Relaxed structures: Im-3m Na(111) on Cmcm CaTi2O4(010)

2 cells of Na(111) on 2 of CaTi2O4(010), with [10-1] along [100]; the film is strained by +3.8% and −2.1% in the plane and −0.2% along its normal. The learned potential PET-MAD placed the film on the substrate, for up to three pairs of terminations. DFT then relaxed up to 6 Å on each side of the interface, with the rest of the substrate held and the rest of the film rigid, and the same atoms of each slab alone.

The interface (12 Ca, 20 Na, 48 O and 24 Ti atoms), relaxed in r2SCAN+rVV10:
104
Lattice="6.1402 0 0 0 10.0269 0 0 0 38.4" pbc="T T F"
O 1.532 4.915 6.537
O 4.602 4.915 6.537
O 0 7.473 7.1
O 3.07 7.473 7.1
Ca 1.538 2.568 7.434
Ca 4.608 2.568 7.434
Ti 3.061 5.617 7.398
Ti 6.131 5.617 7.398
Ti 0.004 9.24 7.511
Ti 3.074 9.24 7.511
O 3.067 1.106 8.501
O 6.137 1.106 8.501
O 0 3.901 8.548
O 3.07 3.901 8.548
O 1.539 6.036 8.911
O 4.609 6.036 8.911
O 1.527 8.966 8.937
O 4.597 8.966 8.937
Ti 1.533 0.662 9.872
Ti 4.603 0.662 9.872
Ti 1.537 4.366 9.921
Ti 4.607 4.366 9.921
Ca 0 7.468 9.953
Ca 3.07 7.468 9.953
O 1.533 2.511 10.553
O 4.604 2.511 10.553
O 3.069 0.041 11.128
O 6.139 0.041 11.128
O 0.001 5.01 11.139
O 3.071 5.01 11.139
O 1.533 7.519 11.725
O 4.604 7.519 11.725
Ca 0 2.507 12.295
Ca 3.07 2.507 12.295
Ti 1.535 5.656 12.324
Ti 4.605 5.656 12.324
Ti 1.535 9.384 12.324
Ti 4.605 9.384 12.324
O 1.535 1.071 13.385
O 4.605 1.071 13.385
O 1.535 3.942 13.385
O 4.605 3.942 13.385
O 0 6.085 13.713
O 3.07 6.085 13.713
O 0 8.955 13.713
O 3.07 8.955 13.713
Ti 0 0.642 14.774
Ti 3.07 0.642 14.774
Ti 0 4.371 14.774
Ti 3.07 4.371 14.774
Ca 1.535 7.52 14.803
Ca 4.605 7.52 14.803
O 0.002 2.514 15.363
O 3.068 2.513 15.359
O 1.534 5.064 15.944
O 4.605 5.059 15.948
O 1.535 10.008 15.951
O 4.604 10.008 15.95
O 3.068 7.516 16.575
O 6.139 7.524 16.559
Ca 1.541 2.499 17.136
Ca 4.598 2.512 17.118
Ti 0 9.387 17.147
Ti 3.068 9.378 17.145
Ti 3.067 5.613 17.203
Ti 0.001 5.662 17.185
O 0.001 3.928 18.137
O 3.074 1.058 18.196
O 6.133 1.062 18.195
O 3.065 3.949 18.16
O 1.514 6.092 18.603
O 4.623 6.094 18.601
O 1.532 8.958 18.55
O 4.605 8.955 18.551
Ti 1.533 0.645 19.618
Ti 4.602 0.672 19.567
Ti 1.392 4.315 19.624
Ti 4.722 4.322 19.623
Ca 3.069 7.539 19.567
Ca 0 7.568 19.615
O 1.517 2.485 20.109
O 4.616 2.496 20.124
O 0.012 0.002 20.726
O 3.05 0.032 20.729
Na 6.129 2.317 21.848
Na 3.073 2.404 21.811
Na 4.586 9.368 22.318
Na 2.88 5.701 22.621
Na 5.939 5.603 22.674
Na 1.518 9.324 22.666
Na 1.511 2.991 24.916
Na 4.5 7.85 25.068
Na 4.567 1.372 25.584
Na 1.439 6.392 26.028
Na 4.529 4.757 27.059
Na 1.459 9.77 27.059
Na 1.46 3.116 28.293
Na 4.531 8.129 28.293
Na 4.535 1.466 29.601
Na 1.465 6.479 29.601
Na 4.535 4.834 30.583
Na 1.465 9.848 30.583
Na 1.463 3.236 31.74
Na 4.533 8.249 31.74

The strained slab of Im-3m Na(111) alone (20 Na atoms), relaxed in r2SCAN+rVV10:
20
Lattice="6.1402 0 0 0 10.0269 0 0 0 24" pbc="T T F"
Na 1.497 2.736 6.767
Na 4.571 7.73 6.755
Na 4.57 1.118 7.992
Na 1.503 6.137 8.006
Na 4.575 4.492 8.914
Na 1.503 9.51 8.904
Na 1.506 2.863 10.244
Na 4.574 7.878 10.245
Na 4.577 1.236 11.521
Na 1.505 6.251 11.521
Na 4.578 4.621 12.563
Na 1.508 9.634 12.563
Na 1.509 2.98 13.798
Na 4.58 7.993 13.798
Na 4.584 1.33 15.105
Na 1.514 6.343 15.105
Na 4.584 4.698 16.087
Na 1.514 9.712 16.087
Na 1.512 3.1 17.245
Na 4.582 8.113 17.245

The interface (12 Ca, 20 Na, 48 O and 24 Ti atoms), relaxed in r2SCAN+rVV10:
104
Lattice="6.1402 0 0 0 10.0269 0 0 0 38.4" pbc="T T F"
O 1.532 5.865 6.673
O 4.602 5.865 6.673
O 1.532 9.173 6.672
O 4.602 9.173 6.672
Ca 3.067 7.519 7.267
Ca 6.137 7.519 7.267
Ti 1.533 0.53 7.748
Ti 4.603 0.53 7.748
Ti 1.533 4.482 7.752
Ti 4.603 4.482 7.752
O 1.537 2.507 8.031
O 4.607 2.507 8.031
O 3.067 0.091 8.889
O 6.137 0.091 8.889
O 3.067 4.923 8.889
O 6.137 4.923 8.889
O 1.533 7.52 9.312
O 4.603 7.52 9.312
Ca 0.001 2.506 9.934
Ca 3.071 2.506 9.934
Ti 1.535 5.71 10.02
Ti 4.605 5.71 10.02
Ti 1.537 9.33 10.019
Ti 4.607 9.33 10.019
O 1.534 1.068 11.055
O 4.604 1.068 11.055
O 1.534 3.945 11.053
O 4.604 3.945 11.053
O 0 6.101 11.418
O 3.07 6.101 11.418
O 0 8.94 11.419
O 3.07 8.94 11.419
Ti 0 0.642 12.447
Ti 3.07 0.642 12.447
Ti 0 4.371 12.447
Ti 3.07 4.371 12.447
Ca 1.535 7.52 12.476
Ca 4.605 7.52 12.476
O 0 2.507 13.053
O 3.07 2.507 13.053
O 1.535 0 13.647
O 4.605 0 13.647
O 1.535 5.013 13.647
O 4.605 5.013 13.647
O 0 7.52 14.241
O 3.07 7.52 14.241
Ca 1.535 2.507 14.818
Ca 4.605 2.507 14.818
Ti 0 5.656 14.847
Ti 3.07 5.656 14.847
Ti 0 9.384 14.847
Ti 3.07 9.384 14.847
O 3.084 1.086 15.904
O 6.122 1.084 15.905
O 3.084 3.927 15.901
O 6.123 3.929 15.901
O 1.534 6.068 16.23
O 4.604 6.075 16.225
O 1.534 8.974 16.234
O 4.604 8.966 16.229
Ti 4.597 0.642 17.283
Ti 1.537 0.669 17.255
Ti 1.536 4.347 17.25
Ti 4.598 4.372 17.279
Ca 0 7.522 17.36
Ca 3.065 7.522 17.37
O 1.535 2.508 17.894
O 4.601 2.507 17.913
O 3.123 5.106 18.439
O 6.084 5.092 18.437
O 3.127 9.943 18.453
O 6.081 9.959 18.451
O 1.528 7.524 19.11
O 4.605 7.522 19.058
Ti 1.524 5.525 19.575
Ti 1.523 9.531 19.588
Ca 3.079 2.499 19.761
Ca 6.122 2.5 19.756
Ti 4.618 5.695 19.793
Ti 4.62 9.344 19.811
O 1.529 4.022 20.631
O 4.595 0.927 20.72
O 1.53 0.99 20.663
O 4.595 4.074 20.691
Na 1.326 7.515 21.744
Na 3.039 0.602 22.433
Na 6.139 0.634 22.441
Na 0.018 4.442 22.361
Na 3.017 4.447 22.351
Na 4.428 7.415 23.193
Na 1.387 8.28 24.995
Na 4.531 3.003 25.101
Na 1.453 4.819 25.871
Na 4.476 9.778 26.088
Na 1.43 1.405 27.117
Na 4.5 6.418 27.117
Na 4.502 3.046 28.352
Na 1.431 8.059 28.352
Na 1.436 4.696 29.66
Na 4.506 9.709 29.66
Na 1.436 1.327 30.642
Na 4.506 6.341 30.642
Na 4.504 2.926 31.799
Na 1.434 7.939 31.799

The interface (12 Ca, 20 Na, 48 O and 24 Ti atoms), relaxed in r2SCAN+rVV10:
104
Lattice="6.1402 0 0 0 10.0269 0 0 0 40.32" pbc="T T F"
O 0.005 7.52 7.444
O 3.075 7.52 7.444
Ca 1.544 2.505 7.997
Ca 4.614 2.505 7.997
Ti 0.009 5.792 8.083
Ti 3.079 5.792 8.083
Ti 0.013 9.245 8.075
Ti 3.083 9.245 8.075
O 0.002 1.103 9.08
O 3.072 1.103 9.08
O 0.005 3.908 9.08
O 3.075 3.908 9.08
O 1.531 6.096 9.48
O 4.601 6.096 9.48
O 1.528 8.938 9.495
O 4.598 8.938 9.495
Ti 1.536 0.648 10.452
Ti 4.606 0.648 10.452
Ti 1.537 4.362 10.454
Ti 4.607 4.362 10.454
Ca 3.068 7.517 10.602
Ca 6.138 7.517 10.602
O 1.535 2.506 11.117
O 4.605 2.506 11.117
O 0 0.008 11.693
O 3.07 0.008 11.693
O 0.001 5.012 11.691
O 3.071 5.012 11.691
O 1.532 7.52 12.331
O 4.603 7.52 12.331
Ca 0 2.507 12.87
Ca 3.07 2.507 12.87
Ti 1.535 5.656 12.899
Ti 4.605 5.656 12.899
Ti 1.535 9.384 12.899
Ti 4.605 9.384 12.899
O 1.535 1.071 13.96
O 4.605 1.071 13.96
O 1.535 3.942 13.96
O 4.605 3.942 13.96
O 0 6.085 14.287
O 3.07 6.085 14.287
O 0 8.955 14.287
O 3.07 8.955 14.287
Ti 0 0.642 15.348
Ti 3.07 0.642 15.348
Ti 0 4.371 15.348
Ti 3.07 4.371 15.348
Ca 1.535 7.52 15.377
Ca 4.605 7.52 15.377
O 0 2.507 15.955
O 3.07 2.507 15.955
O 1.535 5.049 16.517
O 4.605 5.049 16.517
O 1.537 10.003 16.533
O 4.603 10.003 16.533
O 0 7.525 17.127
O 3.07 7.525 17.121
Ca 1.536 2.505 17.716
Ca 4.603 2.504 17.715
Ti 0 5.665 17.734
Ti 3.07 5.667 17.733
Ti 0 9.375 17.747
Ti 3.07 9.371 17.756
O 3.07 3.966 18.732
O 6.139 3.963 18.741
O 3.069 1.05 18.768
O 6.139 1.054 18.772
O 1.543 6.111 19.12
O 4.596 6.111 19.119
O 1.546 8.933 19.146
O 4.592 8.933 19.146
Ti 1.518 0.69 20.201
Ti 4.619 0.69 20.202
Ti 1.523 4.363 20.207
Ti 4.612 4.361 20.204
Ca 3.069 7.484 20.22
Ca 6.139 7.516 20.199
O 1.542 2.523 20.601
O 4.594 2.523 20.601
O 6.138 0.004 21.237
O 3.069 4.898 21.185
O 6.138 5.024 21.151
O 3.068 0.119 21.286
Na 3.065 2.676 22.345
Na 1.531 9.5 23.012
Na 4.593 9.475 23.003
Na 6.082 5.501 23.339
Na 3.015 6.6 24.44
Na 6.093 2.081 24.872
Na 6.087 8.262 25.947
Na 3.016 3.398 25.963
Na 3.013 10.014 26.762
Na 6.079 4.952 27.127
Na 6.077 1.541 28.234
Na 3.007 6.554 28.234
Na 3.008 3.182 29.468
Na 6.078 8.195 29.468
Na 6.082 4.832 30.776
Na 3.012 9.845 30.776
Na 6.083 1.463 31.758
Na 3.012 6.476 31.758
Na 3.01 3.062 32.915
Na 6.08 8.075 32.915

The slab of Cmcm CaTi2O4(010) alone (12 Ca, 48 O and 24 Ti atoms), relaxed in r2SCAN+rVV10:
84
Lattice="6.1402 0 0 0 10.0269 0 0 0 26.88" pbc="T T F"
O 0.005 7.52 6.591
O 3.075 7.52 6.591
Ca 1.544 2.505 7.144
Ca 4.614 2.505 7.144
Ti 0.009 5.792 7.23
Ti 3.079 5.792 7.23
Ti 0.013 9.245 7.221
Ti 3.083 9.245 7.221
O 0.002 1.103 8.227
O 3.072 1.103 8.227
O 0.005 3.908 8.226
O 3.075 3.908 8.226
O 1.531 6.096 8.626
O 4.601 6.096 8.626
O 1.528 8.938 8.641
O 4.598 8.938 8.641
Ti 1.536 0.648 9.598
Ti 4.606 0.648 9.598
Ti 1.537 4.362 9.601
Ti 4.607 4.362 9.601
Ca 3.068 7.517 9.748
Ca 6.138 7.517 9.748
O 1.535 2.506 10.264
O 4.605 2.506 10.264
O 0 0.008 10.839
O 3.07 0.008 10.839
O 0.001 5.012 10.837
O 3.071 5.012 10.837
O 1.532 7.52 11.477
O 4.603 7.52 11.477
Ca 0 2.507 12.016
Ca 3.07 2.507 12.016
Ti 1.535 5.656 12.045
Ti 4.605 5.656 12.045
Ti 1.535 9.384 12.045
Ti 4.605 9.384 12.045
O 1.535 1.071 13.106
O 4.605 1.071 13.106
O 1.535 3.942 13.106
O 4.605 3.942 13.106
O 0 6.085 13.434
O 3.07 6.085 13.434
O 0 8.955 13.434
O 3.07 8.955 13.434
Ti 0 0.642 14.495
Ti 3.07 0.642 14.495
Ti 0 4.371 14.495
Ti 3.07 4.371 14.495
Ca 1.535 7.52 14.524
Ca 4.605 7.52 14.524
O 0 2.507 15.101
O 3.07 2.507 15.101
O 1.535 5.049 15.661
O 4.605 5.049 15.66
O 1.535 9.991 15.66
O 4.605 9.992 15.661
O 0 7.52 16.277
O 3.07 7.52 16.277
Ca 1.535 2.507 16.902
Ca 4.605 2.505 16.902
Ti 0 5.655 16.881
Ti 3.071 5.655 16.88
Ti 0.001 9.385 16.881
Ti 3.07 9.385 16.881
O 0.002 1.03 17.897
O 3.071 1.03 17.897
O 3.069 3.983 17.896
O 6.137 3.983 17.896
O 1.535 6.106 18.264
O 4.606 6.107 18.263
O 1.535 8.933 18.264
O 4.605 8.934 18.264
Ca 0 7.521 19.285
Ca 3.071 7.518 19.285
Ti 1.533 0.657 19.414
Ti 4.603 0.656 19.415
Ti 1.542 4.358 19.414
Ti 4.612 4.356 19.413
O 1.536 2.507 19.65
O 4.606 2.507 19.65
O 0.003 5.07 20.271
O 3.073 5.071 20.271
O 3.069 9.971 20.272
O 6.139 9.97 20.272
